Relaxed surfaces of NbTi4C3N2 (I4/mmm)

Miller indices refer to the conventional cell with roughly a = 3.1 Å, c = 21.6 Å. A slab's termination, or an adsorbate's site, needn't be the most stable one. Unless it was free, the lattice is the bulk crystal's, which may come from another functional.

A (001) slab (3 C, 2 N, 1 Nb and 4 Ti atoms), relaxed in r2SCAN:
10
Lattice="3.0648 0 0 0 3.0648 0 0 0 23.466" pbc="T T F"
N 0 0 7.392
Ti 1.532 1.532 7.527
C 1.532 1.532 9.49
Ti 0 0 9.581
C 0 0 11.733
Nb 1.532 1.532 11.733
Ti 0 0 13.885
C 1.532 1.532 13.976
Ti 1.532 1.532 15.939
N 0 0 16.074

A (110) slab (15 C, 10 N, 5 Nb and 20 Ti atoms), relaxed in r2SCAN:
50
Lattice="4.3343 0 0 -2.1671 10.7805 0 0 0 23.4485" pbc="T T F"
C 2.167 0 7.266
C 0 2.243 7.344
C 2.167 8.537 7.344
Nb 0 0 7.427
Ti 2.167 2.226 7.481
N 2.167 4.355 7.483
N 0 6.425 7.483
Ti 0 8.554 7.481
Ti 0 4.328 7.592
Ti 2.167 6.452 7.592
C 0 0 9.491
Nb 2.167 0 9.55
C 2.167 2.209 9.534
C 0 8.572 9.534
Ti 0 2.18 9.587
N 0 4.334 9.586
Ti 2.167 4.29 9.615
N 2.167 6.447 9.586
Ti 0 6.491 9.615
Ti 2.167 8.601 9.587
Nb 0 0 11.724
C 2.167 0 11.724
C 0 2.218 11.724
Ti 2.167 2.186 11.724
Ti 0 4.296 11.724
N 2.167 4.338 11.724
N 0 6.442 11.724
Ti 2.167 6.484 11.724
Ti 0 8.595 11.724
C 2.167 8.563 11.724
Ti 2.167 4.29 13.834
Ti 0 6.491 13.834
Nb 2.167 0 13.899
Ti 0 2.18 13.862
C 2.167 2.209 13.915
N 0 4.334 13.863
N 2.167 6.447 13.863
C 0 8.572 13.915
Ti 2.167 8.601 13.862
C 0 0 13.957
Ti 0 4.328 15.857
Ti 2.167 6.452 15.857
Nb 0 0 16.022
Ti 2.167 2.226 15.967
N 2.167 4.355 15.966
N 0 6.425 15.966
Ti 0 8.554 15.967
C 0 2.243 16.105
C 2.167 8.537 16.105
C 2.167 0 16.183
